Relaxed structures from a DFT study of interstitial Cr in YAl3N4 (Cm)

They can include metastable forms and reference structures, such as a clean host or a free molecule. Learned potentials proposed many of the starting structures, and made any amorphous part.

A periodic cell (Al27CrN36Y9, charge -1, atomic moments summing to 3.7 μB), relaxed in r2SCAN:
73
Lattice="0 -9.8123 0 9.1326 0 5.0285 -8.6343 -4.9061 5.0669" pbc="T T T"
Y 0.023 -3.23 0.018
Y 0.108 -6.54 0.101
N -0.078 -8.282 1.338
N -0.048 -4.823 1.386
N 0.08 -1.65 1.442
Cr 3.642 -5.999 2.047
Al 1.658 -8.215 2.054
Al 1.586 -4.798 2.238
Al 1.791 -1.618 2.16
Al -1.417 -11.444 2.541
Al -1.44 -8.205 2.543
Al -1.444 -4.875 2.561
N 4.919 -4.991 3.438
N -1.327 -9.815 3.547
N 4.975 -8.27 3.521
N -1.275 -6.552 3.476
N 4.704 -1.681 3.465
N -1.398 -3.243 3.573
N -4.74 -9.801 3.91
N 1.197 -8.166 3.928
N -4.757 -3.295 3.87
N 1.196 -11.439 4.026
N -4.649 -6.543 3.97
N 7.232 -3.274 3.987
N 7.214 -6.584 4.069
N 1.044 -4.841 4.059
Al -5.61 -11.468 4.372
Al 0.323 -9.783 4.523
Al -5.548 -8.166 4.487
Al 0.318 -6.537 4.511
Al -5.538 -4.924 4.468
Al 6.322 -1.669 4.508
Al 6.407 -4.86 4.644
Al 0.242 -3.24 4.597
Al 6.452 -8.33 4.706
Y 3.23 -8.116 4.859
Y 3.142 -4.946 4.854
Y 3.155 -11.435 5.066
Y -2.734 -6.559 5.082
Y -8.587 -4.985 5.073
Y -2.929 -12.978 5.209
Y -2.828 -9.951 5.191
N -6.44 -11.592 6.099
N 3.384 -9.716 6.286
N 3.322 -6.529 6.299
N 3.391 -3.339 6.269
N -1.922 -11.497 6.406
N -2.559 -8.215 6.407
N -2.557 -4.904 6.41
N 0.25 -9.689 6.516
N 0.072 -6.56 6.538
N 5.987 -1.635 6.515
N -5.852 -14.709 6.59
N 5.989 -8.186 6.59
N -5.888 -8.127 6.553
N 5.996 -4.914 6.561
N 0.258 -3.397 6.571
Al 5.024 -9.794 7.131
Al 5.001 -6.538 7.126
Al 5.036 -3.295 7.107
Al -0.287 -11.454 7.175
Al -0.849 -8.196 7.153
Al -0.84 -4.914 7.157
Al 1.95 -9.702 7.439
Al 1.866 -6.547 7.447
Al 1.97 -3.372 7.448
Al -4.02 -8.208 7.529
Al -3.999 -4.938 7.563
Al -2.87 -11.582 7.933
N 1.823 -11.436 8.249
N 2.005 -8.135 8.487
N 2.02 -4.955 8.478
N -1.365 -5.001 9.061

A periodic cell (Al27CrN36Y9, charge +1, atomic moments summing to 0.9 μB), relaxed in r2SCAN:
73
Lattice="0 -9.8123 0 9.1326 0 5.0285 -8.6343 -4.9061 5.0669" pbc="T T T"
Y -0.006 -9.788 0.013
Y -0.007 -3.322 0.012
N 0.154 -1.649 1.323
N 0.205 -8.141 1.394
N 0.204 -4.968 1.392
Al 2.005 -8.323 2.031
Al 2.004 -4.787 2.029
Al 1.852 -1.649 2.076
Al -1.338 -1.649 2.433
Al -1.373 -8.235 2.452
Cr 0.641 -6.554 2.526
Al -1.373 -4.875 2.452
N -1.214 -9.84 3.423
N 4.681 -8.205 3.408
N 4.681 -4.909 3.408
N -1.214 -3.27 3.423
N -1.146 -6.555 3.466
N 4.725 -1.651 3.454
N -4.645 -6.555 3.938
N 1.287 -1.649 3.948
N -4.637 -9.819 3.966
N 1.248 -8.146 3.978
N 1.248 -4.965 3.979
N -4.637 -3.288 3.967
N 7.192 -0.005 3.96
Al 6.303 -8.193 4.45
Al 6.304 -4.919 4.45
Al -5.528 -11.46 4.451
Al 0.38 -9.829 4.471
Al -5.519 -8.185 4.459
Al -5.518 -4.925 4.458
Al 0.38 -3.282 4.471
Al 6.328 -1.65 4.483
Al 0.403 -6.556 4.782
Y -2.709 -9.819 5.045
Y 3.199 -8.191 5.036
Y -2.721 -6.558 5.018
Y 3.2 -4.921 5.036
Y -2.709 -3.296 5.045
Y 3.211 -1.649 5.049
N -2.584 -11.464 6.373
N 3.355 -9.814 6.382
N -2.554 -8.173 6.39
N 3.334 -6.556 6.382
N -2.554 -4.943 6.39
N 3.354 -3.297 6.382
N -5.837 -11.462 6.523
N 0.09 -9.824 6.516
N 6.027 -8.185 6.5
N -5.765 -8.136 6.507
N -5.765 -4.976 6.507
N 6.027 -4.925 6.501
N 0.091 -3.289 6.514
N 6.021 -1.649 6.5
N 0.103 -6.556 6.64
Al -0.884 -11.463 7.117
Al 5.054 -9.831 7.127
Al 5.047 -6.555 7.112
Al 5.054 -3.278 7.127
Al -0.878 -8.202 7.177
Al -0.878 -4.911 7.178
Al -4.029 -11.463 7.515
Al 1.872 -9.82 7.49
Al -4.005 -8.161 7.52
Al -4.005 -4.952 7.52
Al 1.872 -3.291 7.49
Al 1.897 -6.556 7.554
N 2.007 -11.462 8.445
N 1.991 -8.198 8.5
N 1.992 -4.913 8.5
N -1.491 -11.462 8.975
N -1.442 -8.201 9.026
Y 0.463 -11.461 9.98

A periodic cell (Al27CrN36Y9, charge +1, atomic moments summing to 2.4 μB), relaxed in r2SCAN:
73
Lattice="0 -9.8123 0 9.1326 0 5.0285 -8.6343 -4.9061 5.0669" pbc="T T T"
Y 0.002 -9.763 0.028
Y 0.002 -3.351 0.028
N 0.151 -1.652 1.321
N 0.187 -8.124 1.439
N 0.184 -4.992 1.438
Al 2.043 -8.226 2.002
Al 2.043 -4.887 2.001
Al 1.851 -1.65 2.068
Al -1.34 -1.651 2.432
Al -1.446 -8.246 2.453
Al -1.445 -4.867 2.454
Cr 0.476 -6.556 2.607
N -1.227 -9.841 3.423
N 4.696 -8.189 3.409
N 4.697 -4.923 3.408
N -1.227 -3.273 3.423
N 4.723 -1.65 3.441
N -1.312 -6.557 3.514
N -4.62 -9.804 3.928
N -4.681 -6.554 3.931
N -4.62 -3.303 3.929
N 1.281 -1.649 3.937
N 7.199 -9.815 3.978
N 1.236 -8.108 3.981
N 1.234 -5.002 3.985
N 7.201 -3.295 3.977
Al -5.482 -11.46 4.41
Al -5.523 -8.196 4.448
Al 6.314 -8.185 4.449
Al -5.523 -4.914 4.448
Al 6.314 -4.924 4.45
Al 0.38 -9.822 4.455
Al 0.379 -3.289 4.456
Al 6.329 -1.65 4.481
Al 0.399 -6.555 4.858
Y 3.203 -8.177 5.026
Y 3.205 -4.935 5.025
Y 3.205 -1.652 5.037
Y -2.713 -9.824 5.053
Y -2.807 -6.557 5.094
Y -2.713 -3.285 5.053
N -5.65 -11.461 6.413
N -2.509 -11.462 6.37
N 3.352 -9.81 6.36
N -2.543 -8.195 6.414
N 3.325 -6.557 6.383
N -2.542 -4.916 6.413
N 3.351 -3.303 6.361
N 0.116 -9.812 6.507
N -5.774 -8.168 6.505
N 6.009 -8.188 6.479
N -5.772 -4.946 6.505
N 6.008 -4.922 6.481
N 0.116 -3.298 6.507
N 6.021 -1.649 6.492
N 0.1 -6.553 6.689
Al -0.832 -11.461 7.108
Al 5.049 -9.831 7.104
Al 5.038 -6.555 7.116
Al 5.048 -3.278 7.104
Al -0.868 -8.211 7.197
Al -0.869 -4.897 7.199
Al -3.966 -11.462 7.491
Al 1.881 -9.814 7.483
Al -4.007 -8.178 7.529
Al -4.007 -4.933 7.529
Al 1.881 -3.296 7.484
Al 1.906 -6.556 7.574
N 2.034 -11.461 8.429
N 1.987 -8.204 8.507
N 1.988 -4.907 8.506
N -1.461 -11.459 8.976
Y 0.493 -11.465 9.958

A periodic cell (Al27CrN36Y9, charge +3, atomic moments summing to 2.5 μB), relaxed in r2SCAN:
73
Lattice="0 -9.8123 0 9.1326 0 5.0285 -8.6343 -4.9061 5.0669" pbc="T T T"
Y 0.016 -9.77 0.034
Y 0.015 -3.314 0.033
N 0.157 -1.637 1.313
N 0.216 -8.056 1.402
N 0.215 -5.03 1.401
Al 2.089 -8.331 2.035
Al 2.086 -4.754 2.035
Al 1.865 -1.636 2.066
Al -1.42 -8.241 2.422
Al -1.42 -4.842 2.422
Al -1.347 -1.636 2.425
Cr 0.646 -6.541 2.57
N -1.207 -9.814 3.403
N 4.669 -8.201 3.394
N -1.104 -6.542 3.43
N 4.669 -4.884 3.394
N -1.209 -3.269 3.404
N 4.749 -1.636 3.45
N 1.268 -8.079 3.932
N -4.627 -6.542 3.932
N 1.266 -5.001 3.932
N 1.292 -1.635 3.927
N -4.644 -9.814 3.966
N -4.645 -3.268 3.967
Al -5.532 -11.447 4.422
Al -5.506 -8.17 4.446
Al 6.288 -8.187 4.433
Al -5.506 -4.915 4.445
Al 6.288 -4.897 4.433
Al 0.381 -9.822 4.454
Al 0.378 -3.26 4.454
Al 6.343 -1.636 4.488
Al 0.444 -6.54 4.864
Y -2.711 -9.803 5.04
Y 3.221 -8.183 5.049
Y -2.7 -6.544 5.015
Y 3.22 -4.901 5.049
Y -2.713 -3.283 5.041
Y 3.225 -1.635 5.035
N -2.591 -11.449 6.361
N 3.354 -9.808 6.381
N -2.538 -8.152 6.379
N 3.321 -6.542 6.385
N -2.538 -4.936 6.379
N 3.353 -3.276 6.38
N 0.098 -9.801 6.485
N 6.018 -8.17 6.485
N -5.757 -8.107 6.49
N -5.756 -4.978 6.488
N 6.018 -4.913 6.485
N 0.099 -3.283 6.486
N 6.025 -1.635 6.501
N -5.873 -11.448 6.579
N 0.107 -6.542 6.671
Al -0.883 -11.448 7.075
Al 5.048 -9.829 7.126
Al 5.036 -6.541 7.107
Al 5.048 -3.253 7.126
Al -0.871 -8.196 7.185
Al -0.871 -4.888 7.186
Al -4.006 -11.448 7.53
Al 1.872 -9.802 7.473
Al -3.985 -8.132 7.511
Al -3.985 -4.952 7.511
Al 1.871 -3.282 7.474
Al 1.902 -6.542 7.576
N 1.988 -11.448 8.444
N 1.986 -8.193 8.513
N 1.985 -4.892 8.513
N -1.505 -11.447 8.95
N -1.413 -14.695 9.04
N -1.414 -8.2 9.039
Y 0.427 -11.451 9.915

A periodic cell (Al27CrN36Y9, charge +5, atomic moments summing to 0.9 μB), relaxed in r2SCAN:
73
Lattice="0 -9.8123 0 9.1326 0 5.0285 -8.6343 -4.9061 5.0669" pbc="T T T"
Y 0.118 -3.25 0.142
N -0.611 -8.473 1.013
N 2.416 -9.665 1.346
N 0.106 -4.947 1.363
N 0.207 -1.417 1.439
Cr 2.726 -8.079 2.135
Al 1.813 -4.896 2.104
Al 1.967 -1.734 2.14
Al 0.483 -9.444 2.196
Al -1.354 -4.896 2.511
Al -1.371 -1.645 2.501
Al -1.624 -8.098 2.551
N 4.406 -8.12 2.898
N 4.732 -1.65 3.436
N -1.02 -9.725 3.455
N -1.206 -6.559 3.468
N 4.91 -4.881 3.524
N -1.228 -3.242 3.48
N 1.421 -8.276 3.628
N 1.32 -11.409 3.95
N 1.294 -4.913 3.923
N -4.707 -13.063 3.984
N -4.631 -9.809 4.022
N 6.816 -9.749 4.028
N 7.153 -6.584 4.025
N -4.712 -6.469 4.022
N 7.335 -3.159 4.052
Al -5.567 -11.426 4.324
Al 0.446 -6.555 4.373
Al -5.638 -4.851 4.397
Al 0.419 -3.248 4.426
Al -5.514 -8.156 4.494
Al 6.242 -1.712 4.626
Al 0.489 -9.86 4.688
Al 6.438 -4.796 4.665
Y 3.459 -8.164 5.012
Y 3.255 -4.872 4.982
Y -2.786 -13.029 5.114
Y 3.236 -11.425 5.062
Y -2.634 -9.811 5.08
Al 6.845 -8.19 5.061
Y -2.755 -6.53 5.08
Y -8.446 -11.556 5.163
N -6.151 -11.506 6.306
N 3.367 -6.521 6.313
N -2.339 -4.888 6.335
N -2.254 -11.416 6.398
N 3.34 -9.755 6.378
N -2.511 -8.178 6.422
N 0.209 -6.581 6.431
N 3.44 -3.265 6.36
N 0.277 -3.242 6.416
N -5.81 -8.215 6.549
N 6.025 -11.417 6.601
N 0.192 -9.736 6.552
N 6.05 -4.88 6.597
N 5.833 -8.121 6.675
Al -0.589 -4.879 6.739
Al -0.575 -11.452 7.132
Al 4.989 -9.813 7.202
Al -0.816 -8.131 7.185
Al 4.98 -6.441 7.202
Al 5.08 -3.268 7.178
Al 1.932 -6.567 7.427
Al 1.952 -3.253 7.426
Al 1.893 -9.727 7.513
Al -3.968 -8.208 7.545
Al -3.145 -11.421 7.947
Al -3.255 -4.894 7.887
N 1.923 -11.414 8.383
N 1.947 -4.882 8.368
N 1.993 -8.124 8.528
Y 0.274 -5.217 9.668

A periodic cell (Al27CrN36Y9, charge +6), relaxed in r2SCAN:
73
Lattice="0 -9.8123 0 9.1326 0 5.0285 -8.6343 -4.9061 5.0669" pbc="T T T"
N -0.131 -1.636 1.2
N 0.157 -8.136 1.498
N 0.157 -4.951 1.494
Al 1.943 -8.165 2.017
Al 1.942 -4.92 2.015
Al 1.528 -1.635 1.985
Al -1.382 -11.449 2.529
Al -1.345 -8.198 2.522
Al -3.485 -6.541 2.487
Al -1.344 -4.887 2.52
N 4.99 -8.147 3.388
N -1.82 -6.543 3.424
N 4.994 -4.945 3.385
N 5.022 -1.64 3.439
N -1.2 -9.796 3.494
N -1.197 -3.291 3.493
N -4.973 -6.543 3.737
N 1.259 -1.634 3.846
N -4.614 -9.833 3.893
N -4.614 -3.254 3.894
N 1.461 -8.06 4.014
N 1.459 -5.019 4.008
Al -5.654 -8.368 4.306
Al -5.655 -4.718 4.309
Al -5.468 -11.45 4.407
Al 0.398 -9.862 4.487
Al 0.4 -3.225 4.486
Al 6.528 -8.037 4.551
Al 6.529 -5.052 4.55
Al 6.577 -1.638 4.704
Y 3.274 -1.639 4.817
Cr 1.205 -6.541 4.887
Y -8.533 -14.623 5.093
Y -8.436 -11.45 5.138
Y -2.728 -9.726 5.071
Y -8.535 -8.273 5.091
Y 3.619 -8.198 5.083
Y 3.614 -4.881 5.073
Y -2.727 -3.363 5.068
Al -1.675 -6.545 5.253
N 2.551 -6.538 5.949
Y -4.388 -6.543 6.143
N -6.104 -8.122 6.24
N -0.005 -6.543 6.177
N -6.106 -4.965 6.241
N -2.458 -11.453 6.312
N 3.407 -9.892 6.269
N -2.334 -7.941 6.263
N -2.333 -5.147 6.263
N 3.408 -3.195 6.27
N 0.193 -9.862 6.425
N 5.978 -8.174 6.447
N 5.979 -4.91 6.445
N 0.193 -3.226 6.425
N -5.73 -11.449 6.487
N 6.07 -1.636 6.549
Al -0.779 -11.451 7.091
Al 5.082 -9.878 7.103
Al -0.538 -8.252 7.083
Al -0.539 -4.834 7.083
Al 5.081 -3.208 7.103
Al -3.912 -11.452 7.435
Al 1.917 -9.902 7.364
Al 1.917 -3.188 7.364
Al 2.42 -6.543 7.784
Al -2.989 -8.222 7.954
Al -2.99 -4.867 7.955
N 1.898 -8.239 8.297
N 1.896 -4.85 8.299
N 2.053 -11.451 8.434
N -1.36 -8.219 8.936
N -1.362 -4.868 8.937
N -1.183 -11.451 9.017

A periodic cell (Al27CrN36Y9, charge +4), relaxed in r2SCAN:
73
Lattice="0 -9.8123 0 9.1326 0 5.0285 -8.6343 -4.9061 5.0669" pbc="T T T"
N -0.134 -1.632 1.234
N 0.141 -8.127 1.436
N 0.152 -4.955 1.457
Al 1.92 -8.193 1.986
Al 1.935 -4.886 2.001
Al 1.549 -1.631 1.995
Al -1.307 -8.198 2.535
Al -3.437 -6.546 2.54
Al -1.308 -4.889 2.54
Al -1.392 -11.448 2.55
N 5.025 -8.129 3.398
N 5.017 -4.946 3.399
N -1.204 -9.803 3.509
N -1.707 -6.544 3.481
N -1.199 -3.283 3.509
N 5.045 -1.632 3.484
N -4.643 -9.797 3.892
N 1.413 -8.178 3.918
N -4.766 -6.544 3.882
N 1.452 -4.899 3.94
N -4.638 -3.287 3.897
N 1.275 -1.632 3.86
Al -5.645 -8.239 4.22
Al -5.642 -4.847 4.214
Al -5.464 -11.449 4.4
Al 0.412 -9.848 4.476
Al 0.421 -3.237 4.476
Al 6.517 -8.028 4.608
Cr 1.137 -6.537 4.645
Al 6.523 -5.05 4.599
Al 6.588 -1.632 4.744
Y 3.284 -1.655 4.851
Y 3.479 -8.241 4.952
Y 3.531 -4.898 5.014
Y -8.505 -14.641 5.094
Y -8.443 -11.439 5.101
Y -2.749 -9.693 5.065
Y -8.509 -8.258 5.106
Y -2.742 -3.384 5.067
Al -1.535 -6.543 5.347
N 2.582 -6.572 5.848
N -6.121 -8.098 6.222
Y -4.353 -6.54 6.153
N -6.125 -4.981 6.215
N -2.466 -11.444 6.283
N 3.415 -9.883 6.273
N -2.309 -7.947 6.299
N -2.308 -5.136 6.296
N 3.419 -3.222 6.284
N 0.197 -9.864 6.437
N 0.079 -6.543 6.434
N 0.195 -3.22 6.437
N -5.728 -11.448 6.492
N 6.048 -8.172 6.508
N 6.041 -4.914 6.501
N 6.059 -1.636 6.577
Al -0.786 -11.447 7.082
Al 5.079 -9.839 7.103
Al -0.539 -8.261 7.127
Al -0.54 -4.826 7.123
Al 5.083 -3.24 7.11
Al -3.894 -11.445 7.443
Al 1.931 -9.889 7.369
Al 1.793 -6.551 7.442
Al 1.928 -3.205 7.369
Al -2.975 -8.217 7.989
Al -2.971 -4.86 7.987
N 1.871 -8.215 8.284
N 1.877 -4.885 8.273
N 2.063 -11.455 8.421
N -1.36 -14.668 8.987
N -1.201 -11.446 9.018
N -1.359 -8.224 8.988

A periodic cell (Al27CrN36Y9, charge -3, atomic moments summing to 1.3 μB), relaxed in r2SCAN:
73
Lattice="0 -9.8123 0 9.1326 0 5.0285 -8.6343 -4.9061 5.0669" pbc="T T T"
N 0.217 -4.992 1.404
N 0.218 -1.684 1.386
N 0.011 -8.278 1.476
Al 1.58 -8.373 2.449
N 2.812 -6.713 2.357
Al 1.794 -4.981 2.388
N 2.808 -3.332 2.358
Al 1.757 -1.703 2.435
Al -1.318 -4.929 2.488
Al -1.314 -1.648 2.501
N 2.791 -9.877 2.62
Al 4.72 -9.8 2.647
Al -1.435 -8.2 2.567
Al 4.701 -3.301 2.667
Al -5.426 -8.014 3.252
N -4.581 -9.599 3.517
N -1.388 -6.534 3.528
N -1.303 -3.305 3.457
N 5.018 -1.659 3.548
N -1.414 -9.863 3.553
N 5.071 -8.208 3.617
N -4.585 -6.422 3.617
N 5.009 -4.967 3.553
N -4.627 -3.106 3.63
Al -5.514 -11.203 3.811
Al -5.504 -4.769 3.972
N 1.016 -11.48 4.194
N 0.967 -8.207 4.213
N 1.088 -4.967 4.172
Al 6.601 -4.928 4.504
Al 6.587 -1.631 4.504
Al 0.159 -9.852 4.628
Al 6.644 -8.169 4.557
Al 0.186 -6.559 4.604
Al 0.242 -3.317 4.592
Y 3.18 -8.134 4.719
Y 3.233 -4.913 4.85
Y 3.2 -1.567 4.795
Y -2.838 -13.075 5.117
Y -8.164 -11.571 5.122
Y -3.021 -9.88 5.113
Y -8.33 -8.249 5.075
Y -2.946 -6.526 5.116
Y -8.249 -4.91 5.094
Cr -5.42 -12.557 5.745
N 3.425 -3.244 6.141
N 3.387 -9.719 6.157
N 3.406 -6.596 6.244
N -2.63 -8.213 6.41
N 6.129 -8.117 6.443
N 6.157 -4.846 6.412
N 6.161 -1.601 6.413
N -2.445 -11.454 6.466
N -0.008 -9.777 6.536
N -0.031 -6.543 6.527
N -2.542 -4.923 6.461
N 0.035 -3.291 6.518
Al 5.193 -9.771 6.801
Al 5.209 -6.432 6.862
Al 5.149 -3.203 6.898
Al -0.759 -11.448 7.21
Al 1.772 -9.747 7.18
Al -0.904 -8.178 7.155
Al 1.753 -6.472 7.212
Al -0.841 -4.894 7.195
Al 1.853 -3.229 7.205
Al -3.796 -11.534 7.717
N 1.923 -11.364 8.051
N 1.963 -4.863 8.114
N 1.912 -8.107 8.172
N -1.093 -11.449 9.11
N -1.169 -8.186 9.066
N -1.125 -4.913 9.094

A periodic cell (Al27CrN36Y9, charge -4), relaxed in r2SCAN:
73
Lattice="0 -9.8123 0 9.1326 0 5.0285 -8.6343 -4.9061 5.0669" pbc="T T T"
N -0.087 -8.379 1.443
N 0.211 -5.032 1.398
N 0.222 -1.724 1.396
N 2.819 -3.336 2.343
Al 1.512 -8.525 2.369
N 2.929 -6.579 2.426
Al 1.788 -4.971 2.368
Al -1.33 -4.945 2.484
Al -1.332 -1.662 2.504
Al 1.746 -1.736 2.458
Al 4.717 -9.807 2.626
Al -1.48 -8.219 2.571
N 2.787 -9.939 2.702
Al 4.725 -3.289 2.651
N -1.323 -3.322 3.449
Al -5.421 -8.022 3.453
N -1.398 -6.55 3.524
N 5.063 -4.94 3.53
N 5.02 -1.664 3.54
N -4.557 -12.839 3.611
N -1.438 -9.881 3.568
N -4.622 -9.637 3.556
N 5.093 -8.212 3.595
N -4.639 -6.389 3.637
Al -5.584 -11.263 3.857
N 0.95 -8.218 4.142
N 1.068 -4.966 4.149
Al -5.533 -4.606 4.113
N 0.995 -11.5 4.208
Al 6.62 -4.933 4.512
Al 6.581 -1.626 4.498
Al 0.15 -9.857 4.626
Al 6.648 -8.176 4.568
Y 3.165 -8.119 4.635
Al 0.19 -6.569 4.581
Al 0.214 -3.332 4.593
Y 3.24 -4.89 4.77
Y 3.197 -1.545 4.798
Y -8.278 -4.973 5.046
Y -8.133 -11.647 5.131
Y -3.029 -9.896 5.135
Y -8.347 -8.288 5.077
Y -2.959 -6.508 5.095
Y -2.869 -13.075 5.155
Cr -5.509 -12.412 5.929
N 3.383 -9.686 6.123
N 3.386 -6.553 6.15
N 3.437 -3.255 6.116
N -2.616 -8.197 6.382
N 6.15 -4.859 6.413
N 6.156 -1.582 6.397
N -2.342 -11.444 6.453
N 0.024 -9.74 6.529
N 6.084 -8.114 6.457
N 0.013 -6.548 6.518
N -2.511 -4.943 6.461
N 0.065 -3.314 6.517
Al 5.145 -9.758 6.819
Al 5.136 -6.429 6.862
Al 5.153 -3.194 6.885
Al -0.888 -8.164 7.14
Al -0.671 -11.445 7.221
Al 1.806 -9.713 7.169
Al 1.818 -6.452 7.203
Al -0.815 -4.902 7.184
Al 1.878 -3.239 7.189
Al -3.69 -11.517 7.709
N 1.887 -11.35 8
N 1.994 -4.851 8.124
N 1.942 -8.084 8.199
N -1.089 -11.458 9.109
N -1.162 -8.177 9.058
N -1.138 -4.92 9.073

A periodic cell (Al27CrN36Y9, charge +5, net moment 1 μB), relaxed in HSE06:
73
Lattice="0 -9.8123 0 9.1326 0 5.0285 -8.6343 -4.9061 5.0669" pbc="T T T"
Y 0.123 -3.245 0.14
N -0.61 -8.46 1.018
N 2.424 -9.644 1.346
N 0.104 -4.944 1.355
N 0.21 -1.403 1.426
Cr 2.711 -8.09 2.133
Al 1.805 -4.893 2.104
Al 1.967 -1.734 2.138
Al 0.469 -9.437 2.206
Al -1.353 -4.892 2.509
Al -1.37 -1.64 2.497
Al -1.626 -8.089 2.558
N 4.393 -8.123 2.927
N 4.737 -1.651 3.438
N -1.025 -9.721 3.466
N -1.217 -6.55 3.48
N 4.908 -4.882 3.529
N -1.229 -3.236 3.479
N 1.425 -8.271 3.623
N 1.326 -11.404 3.943
N 1.298 -4.914 3.924
N -4.694 -13.067 3.98
N -4.627 -9.816 4.026
N 7.155 -6.586 4.031
N -4.71 -6.47 4.027
N 6.812 -9.748 4.053
N 7.344 -3.16 4.056
Al -5.565 -11.436 4.32
Al 0.445 -6.558 4.361
Al -5.636 -4.849 4.376
Al 0.422 -3.245 4.413
Al -5.516 -8.161 4.489
Al 6.246 -1.713 4.628
Al 0.488 -9.864 4.692
Al 6.44 -4.798 4.663
Y 3.431 -8.167 5.015
Y 3.255 -4.871 4.984
Y -2.781 -13.037 5.115
Y 3.238 -11.43 5.054
Y -2.637 -9.818 5.085
Al 6.831 -8.185 5.074
Y -2.76 -6.523 5.092
Y -8.459 -11.545 5.157
N -6.146 -11.53 6.32
N 3.368 -6.519 6.306
N -2.326 -4.886 6.34
N 3.445 -3.263 6.349
N -2.262 -11.422 6.396
N 3.337 -9.767 6.367
N -2.507 -8.18 6.413
N 0.217 -6.591 6.42
N 0.283 -3.24 6.406
N -5.814 -8.215 6.547
N 6.028 -11.418 6.604
N 0.193 -9.744 6.554
N 6.051 -4.882 6.596
N 5.829 -8.121 6.692
Al -0.568 -4.887 6.712
Al -0.582 -11.458 7.125
Al 4.982 -9.817 7.2
Al -0.814 -8.132 7.186
Al 4.975 -6.441 7.203
Al 5.083 -3.268 7.173
Al 1.936 -6.57 7.425
Al 1.959 -3.251 7.419
Al 1.898 -9.735 7.513
Al -3.952 -8.208 7.552
Al -3.243 -4.885 7.896
Al -3.147 -11.429 7.952
N 1.922 -11.421 8.392
N 1.939 -4.882 8.363
N 1.989 -8.129 8.528
Y 0.267 -5.189 9.671

A periodic cell (Al27CrN36Y9, charge +4, net moment 2 μB), relaxed in HSE06:
73
Lattice="0 -9.8123 0 9.1326 0 5.0285 -8.6343 -4.9061 5.0669" pbc="T T T"
Y 0.075 -3.285 0.059
N -0.474 -8.184 1.145
N 0.088 -4.953 1.359
N 0.086 -1.607 1.358
Al 1.156 -8.186 2.072
Al 1.777 -4.919 2.11
Al 1.775 -1.64 2.11
Al -1.349 -11.42 2.516
Al -1.348 -4.947 2.515
Al -1.543 -8.184 2.687
N 4.494 -8.187 2.844
N -1.192 -3.277 3.42
N 4.83 -4.918 3.527
N 4.829 -1.644 3.527
N -1.286 -9.833 3.567
N -1.285 -6.535 3.565
N 1.303 -11.42 3.948
N 1.142 -8.185 3.905
N 1.304 -4.95 3.949
N -4.732 -9.841 3.979
N -4.733 -6.527 3.979
N 7.287 -3.278 4.035
N 7.047 -9.768 4.088
N 7.052 -6.605 4.082
Al -5.674 -11.403 4.335
Al -5.674 -4.965 4.336
N -4.719 -13.089 4.396
Al 0.449 -3.28 4.367
Al 0.35 -9.825 4.517
Al -5.567 -8.185 4.489
Al 0.351 -6.547 4.516
Al 6.366 -4.818 4.666
Al 6.362 -1.741 4.668
Y 3.223 -8.186 4.767
Y 3.233 -4.895 5.049
Y 3.232 -1.661 5.048
Y -2.82 -9.847 5.139
Y -2.818 -6.529 5.138
Y -2.535 -3.283 5.107
Al 6.88 -8.186 5.158
N 3.362 -9.734 6.239
N 3.364 -6.635 6.238
N -6.329 -14.533 6.291
N -6.327 -11.647 6.293
Cr -5.147 -13.09 6.389
N -2.275 -11.458 6.407
N -2.549 -8.188 6.432
N -2.272 -4.922 6.408
N 0.26 -3.28 6.383
N 0.181 -9.765 6.502
N 0.184 -6.609 6.501
N 3.49 -3.279 6.467
N 6.026 -11.446 6.611
N -5.841 -8.185 6.565
N 6.027 -4.925 6.608
N 5.916 -8.184 6.753
Al -0.549 -11.446 6.979
Al -0.545 -4.928 6.973
Al 5.177 -3.279 7.104
Al 4.971 -9.81 7.164
Al -0.839 -8.186 7.168
Al 4.972 -6.558 7.165
Al 1.913 -9.734 7.398
Al 1.916 -6.635 7.396
Al 1.918 -3.278 7.4
Al -3.989 -8.187 7.582
Al -3.117 -11.452 7.985
Al -3.117 -4.921 7.985
N 1.918 -11.436 8.304
N 1.917 -4.932 8.305
N 1.99 -8.184 8.479
Y 0.525 -11.358 9.998
Y 0.522 -5.007 10.001

A periodic cell (Al27CrN36Y9, charge +3, net moment 3 μB), relaxed in HSE06:
73
Lattice="0 -9.8123 0 9.1326 0 5.0285 -8.6343 -4.9061 5.0669" pbc="T T T"
Y 0.016 -9.768 0.038
Y 0.015 -3.316 0.038
N 0.157 -1.637 1.311
N 0.215 -8.055 1.404
N 0.216 -5.03 1.403
N 2.746 -6.541 1.526
Al 2.089 -8.343 2.027
Al 2.088 -4.74 2.027
Al 1.865 -1.635 2.067
Al -1.422 -8.243 2.423
Al -1.422 -4.844 2.423
Al -1.345 -1.638 2.425
Cr 0.654 -6.542 2.575
N -1.212 -9.816 3.408
N 4.669 -8.203 3.398
N -1.096 -6.544 3.434
N 4.668 -4.885 3.397
N -1.213 -3.272 3.409
N 4.747 -1.638 3.456
N 1.263 -8.072 3.924
N -4.62 -6.54 3.93
N 1.261 -5.009 3.924
N 1.294 -1.634 3.928
N -4.64 -9.814 3.968
N -4.641 -3.265 3.968
Al -5.534 -11.446 4.416
Al -5.505 -8.168 4.439
Al 6.288 -8.185 4.433
Al -5.505 -4.913 4.438
Al 6.287 -4.896 4.433
Al 0.38 -9.819 4.452
Al 0.379 -3.263 4.451
Al 6.344 -1.634 4.491
Al 0.436 -6.54 4.879
Y -2.71 -9.805 5.041
Y 3.214 -8.18 5.041
Y -2.693 -6.544 5.01
Y 3.214 -4.905 5.041
Y -2.71 -3.281 5.041
Y 3.225 -1.635 5.036
N -2.594 -11.449 6.359
N 3.349 -9.806 6.372
N -2.535 -8.152 6.371
N 3.315 -6.542 6.378
N -2.535 -4.935 6.371
N 3.349 -3.279 6.372
N 0.098 -9.802 6.481
N 6.015 -8.171 6.487
N -5.749 -8.101 6.487
N -5.749 -4.982 6.487
N 6.015 -4.911 6.487
N 0.098 -3.282 6.482
N 6.024 -1.635 6.504
N 0.104 -6.541 6.682
Al -0.883 -11.448 7.075
Al 5.044 -9.829 7.123
Al 5.032 -6.541 7.102
Al 5.044 -3.253 7.122
Al -0.872 -8.201 7.188
Al -0.872 -4.881 7.188
Al -4.007 -11.45 7.533
Al 1.872 -9.804 7.472
Al -3.974 -8.133 7.513
Al -3.974 -4.955 7.513
Al 1.872 -3.284 7.473
Al 1.906 -6.544 7.581
N 1.986 -11.45 8.446
N 1.982 -8.196 8.518
N 1.981 -4.892 8.518
N -1.409 -14.692 9.044
N -1.501 -11.445 8.951
N -1.409 -8.2 9.043
Y 0.431 -11.45 9.923
